Relaxed structures: Sr2Bi2O5

One point defect at a time was put into Sr2Bi2O5: O vacancy (site 2 of 3); Bi-on-Sr antisite; Bi vacancy. The perfect cell has 36 atoms. Its lattice was held, and the atoms relaxed.

Sr2Bi2O5 (P21/c), relaxed in r2SCAN:
{"group": "P2_1/c", "cell": {"a": 7.175, "b": 7.033, "c": 6.306, "beta": 103.93}, "sites": [["Bi", "4e", 0.1218, 0.1197, 0.7318], ["O", "2a", 0, 0, 0], ["O", "4e", 0.3064, 0.2008, 0.4543], ["O", "4e", 0.3214, 0.597, 0.2995], ["Sr", "4e", 0.3773, 0.5754, 0.7117]]}

Sr2Bi2O5 (P21/c), relaxed in PBEsol:
{"group": "P2_1/c", "cell": {"a": 7.134, "b": 6.971, "c": 6.278, "beta": 104.53}, "sites": [["Bi", "4e", 0.12, 0.1216, 0.7267], ["O", "2a", 0, 0, 0], ["O", "4e", 0.3053, 0.1964, 0.456], ["O", "4e", 0.3224, 0.5981, 0.3006], ["Sr", "4e", 0.3762, 0.575, 0.7097]]}

A neutral O vacancy (site 2 of 3) in Sr2Bi2O5 (P21/c), 36-atom cell, relaxed in r2SCAN:
35
Lattice="-5.7037 0 -6.0775 1.4716 7.0331 -6.1323 1.4716 -7.0331 -6.1323" pbc="T T T"
O -3.477 -3.546 -15.201
Bi -3.007 0.885 -13.804
O -1.557 -0.568 -13.523
Sr 0.692 0.497 -13.427
O -1.985 2.183 -12.504
O -4.2 0.03 -12.224
O -4.189 6.958 -12.19
O 0.664 -2.051 -11.953
O 0.381 0.699 -10.96
Sr -1.813 -0.549 -10.926
Bi -3.7 -4.47 -10.789
Bi -3.701 2.683 -10.764
Sr -0.177 -4.013 -10.54
O -2.364 -2.849 -10.463
Bi 1.667 -0.864 -10.53
Sr -0.171 3 -10.476
O -2.369 4.199 -10.332
O -2.715 1.381 -9.451
O -0.094 -1.42 -8.941
O -0.005 5.65 -8.899
O -0.493 -4.236 -8.044
Sr -2.603 -2.946 -7.959
O -0.416 2.856 -7.936
Sr -2.584 4.087 -7.832
Bi -4.432 0.873 -7.735
Bi 0.87 -2.748 -7.508
Bi 0.962 4.346 -7.54
O -3.122 -0.691 -7.393
Sr -0.946 0.54 -7.41
O -3.331 2.043 -6.4
O -0.913 -2.042 -5.837
Sr -3.275 -0.615 -4.917
O -1.136 0.682 -4.851
Bi 0.168 -0.877 -4.454
O 0.689 -3.455 -3.092

A neutral O vacancy (site 2 of 3) in Sr2Bi2O5 (P21/c), 36-atom cell, relaxed in PBEsol:
35
Lattice="-5.638 0 -6.0046 1.4957 6.9712 -6.0973 1.4957 -6.9712 -6.0973" pbc="T T T"
O -3.376 -3.524 -15.075
Bi -2.922 0.897 -13.721
O -1.464 -0.56 -13.423
Sr 0.768 0.494 -13.322
O -1.913 2.197 -12.397
O -4.108 0.024 -12.122
O -4.096 6.885 -12.079
O 0.737 -2.064 -11.885
Sr -1.742 -0.542 -10.856
O 0.44 0.703 -10.887
Bi -3.629 -4.452 -10.722
Bi -3.631 2.647 -10.698
Sr -0.123 -3.98 -10.45
O -2.299 -2.819 -10.375
Bi 1.72 -0.873 -10.428
Sr -0.115 2.978 -10.388
O -2.298 4.172 -10.241
O -2.66 1.335 -9.363
O -0.044 -1.386 -8.892
O 0.045 5.628 -8.845
O -0.465 -4.211 -7.994
Sr -2.554 -2.92 -7.902
O -0.379 2.822 -7.886
Sr -2.53 4.052 -7.775
Bi -4.37 0.883 -7.684
Bi 0.995 4.324 -7.459
Bi 0.901 -2.723 -7.421
O -3.057 -0.689 -7.312
Sr -0.892 0.528 -7.343
O -3.289 2.055 -6.316
O -0.859 -2.055 -5.807
Sr -3.231 -0.602 -4.871
O -1.102 0.681 -4.823
Bi 0.207 -0.883 -4.396
O 0.702 -3.418 -3.081

A neutral Bi-on-Sr antisite in Sr2Bi2O5 (P21/c), 36-atom cell, relaxed in r2SCAN:
36
Lattice="-5.7037 0 -6.0775 1.4716 7.0331 -6.1323 1.4716 -7.0331 -6.1323" pbc="T T T"
Bi -2.971 0.841 -13.86
Sr 0.476 0.563 -13.558
O -1.659 -0.707 -13.449
O -1.841 2.103 -12.581
O -4.212 -6.972 -12.185
O -4.195 0.018 -12.212
O 0.574 -2.102 -11.966
O 0.343 0.691 -11.031
Sr -1.814 -0.545 -10.927
Bi -3.67 -4.506 -10.842
Bi -3.755 2.663 -10.757
Bi 1.645 -0.858 -10.604
Sr -0.265 2.992 -10.565
Sr -0.196 -4.086 -10.453
O -2.417 4.198 -10.378
O -2.388 -2.869 -10.225
O -2.566 -5.677 -9.481
O -2.664 1.431 -9.411
O -4.717 -3.46 -8.896
O -0.097 -1.365 -8.924
O -0.062 5.621 -8.939
O -0.493 -4.132 -7.958
Bi -2.679 -2.969 -8
O -0.346 2.846 -8.025
Sr -2.559 4.043 -7.871
Bi -4.483 0.866 -7.745
Bi 0.884 -2.63 -7.503
Bi 0.912 4.4 -7.505
O -3.122 -0.73 -7.41
Sr -0.929 0.556 -7.443
O -3.425 2.11 -6.28
O -0.777 -2.094 -5.832
O -1.091 0.679 -4.929
Sr -3.248 -0.578 -4.832
Bi 0.25 -0.819 -4.46
O 0.693 3.442 -3.067

A neutral Bi-on-Sr antisite in Sr2Bi2O5 (P21/c), 36-atom cell, relaxed in PBEsol:
36
Lattice="-5.638 0 -6.0046 1.4957 6.9712 -6.0973 1.4957 -6.9712 -6.0973" pbc="T T T"
Bi -2.887 0.853 -13.776
Sr 0.56 0.545 -13.453
O -1.568 -0.695 -13.334
O -1.798 2.131 -12.439
O -4.113 -6.906 -12.067
O -4.125 0 -12.118
O 0.657 -2.106 -11.913
O 0.406 0.697 -10.959
Bi -3.619 -4.466 -10.769
Sr -1.744 -0.53 -10.849
Bi -3.672 2.628 -10.695
Bi 1.714 -0.86 -10.518
Sr -0.198 2.972 -10.461
Sr -0.14 -4.036 -10.379
O -2.34 4.171 -10.275
O -2.32 -2.828 -10.176
O -2.536 -5.636 -9.369
O -2.601 1.38 -9.313
O -4.676 -3.448 -8.864
O -0.054 -1.349 -8.876
O -0.011 5.605 -8.882
O -0.307 2.813 -7.96
O -0.452 -4.108 -7.907
Bi -2.597 -2.953 -7.932
Sr -2.499 4.011 -7.804
Bi -4.399 0.879 -7.702
Bi 0.935 -2.594 -7.437
Sr -0.878 0.545 -7.371
Bi 0.964 4.37 -7.435
O -3.052 -0.742 -7.325
O -3.362 2.111 -6.227
O -0.75 -2.11 -5.796
O -1.073 0.685 -4.888
Sr -3.216 -0.563 -4.787
Bi 0.265 -0.826 -4.407
O 0.712 3.392 -3.027

A neutral Bi vacancy in Sr2Bi2O5 (P21/c), 36-atom cell, spin-polarized, relaxed in r2SCAN:
35
Lattice="-5.7037 0 -6.0775 1.4716 7.0331 -6.1323 1.4716 -7.0331 -6.1323" pbc="T T T"
Sr 0.075 0.702 -13.547
O -1.643 -1.049 -13.199
O -1.774 2.139 -12.375
O 0.774 -2.048 -11.933
O -4.17 -0.325 -11.409
Bi -3.432 2.444 -11.129
O 0.385 0.692 -10.971
Bi -3.499 -4.483 -10.908
Sr -1.819 -0.657 -10.769
Bi 1.753 -0.746 -10.538
Sr -0.211 2.943 -10.496
O -2.451 4.201 -10.524
Sr -0.011 -4.074 -10.397
O -2.201 -3.001 -10.329
O -2.571 -5.754 -9.604
O -2.552 1.512 -9.431
O 2.133 -3.519 -9.098
O 0.072 -1.308 -8.873
O -0.078 5.888 -8.841
Sr -2.696 3.855 -8.104
O -0.356 2.945 -7.966
O -0.425 -4.144 -7.905
Bi -4.48 0.791 -7.893
Sr -2.617 -3.009 -7.833
Bi 0.986 -2.68 -7.536
O -3.045 -0.639 -7.511
Sr -0.89 0.587 -7.478
Bi 0.839 4.546 -7.415
O -3.56 2.073 -6.47
O -5.621 -0.016 -6.172
O -1.107 -2.087 -5.801
Sr -3.355 -0.584 -4.973
O -1.141 0.662 -4.952
Bi -0.098 -1.024 -4.394
O 0.595 -2.722 -3.359

A neutral Bi vacancy in Sr2Bi2O5 (P21/c), 36-atom cell, spin-polarized, relaxed in PBEsol:
35
Lattice="-5.638 0 -6.0046 1.4957 6.9712 -6.0973 1.4957 -6.9712 -6.0973" pbc="T T T"
Sr 0.132 0.673 -13.446
O -1.527 -1.05 -13.075
O -1.707 2.12 -12.264
O 0.809 -2.034 -11.854
O -4.084 -0.291 -11.37
Bi -3.39 2.421 -11.029
O 0.451 0.719 -10.879
Bi -3.462 -4.448 -10.826
Sr -1.743 -0.656 -10.725
Bi 1.817 -0.734 -10.455
Sr -0.167 2.939 -10.406
O -2.393 4.183 -10.432
Sr 0.022 -4.03 -10.324
O -2.149 -2.97 -10.225
O -2.57 -5.745 -9.511
O -2.513 1.474 -9.322
O 2.185 -3.572 -9.036
O 0.158 -1.284 -8.822
O -0.044 5.839 -8.808
Sr -2.62 3.85 -8.012
O -0.4 -4.119 -7.866
Bi -4.384 0.814 -7.861
O -0.306 2.908 -7.908
Sr -2.575 -2.989 -7.77
Bi 1.029 -2.673 -7.464
O -2.964 -0.639 -7.426
Sr -0.819 0.573 -7.423
Bi 0.887 4.529 -7.354
O -3.5 2.078 -6.394
O -5.572 -0.014 -6.116
O -1.015 -2.098 -5.777
Sr -3.312 -0.563 -4.936
O -1.119 0.675 -4.93
Bi -0.05 -0.998 -4.355
O 0.638 -2.708 -3.303
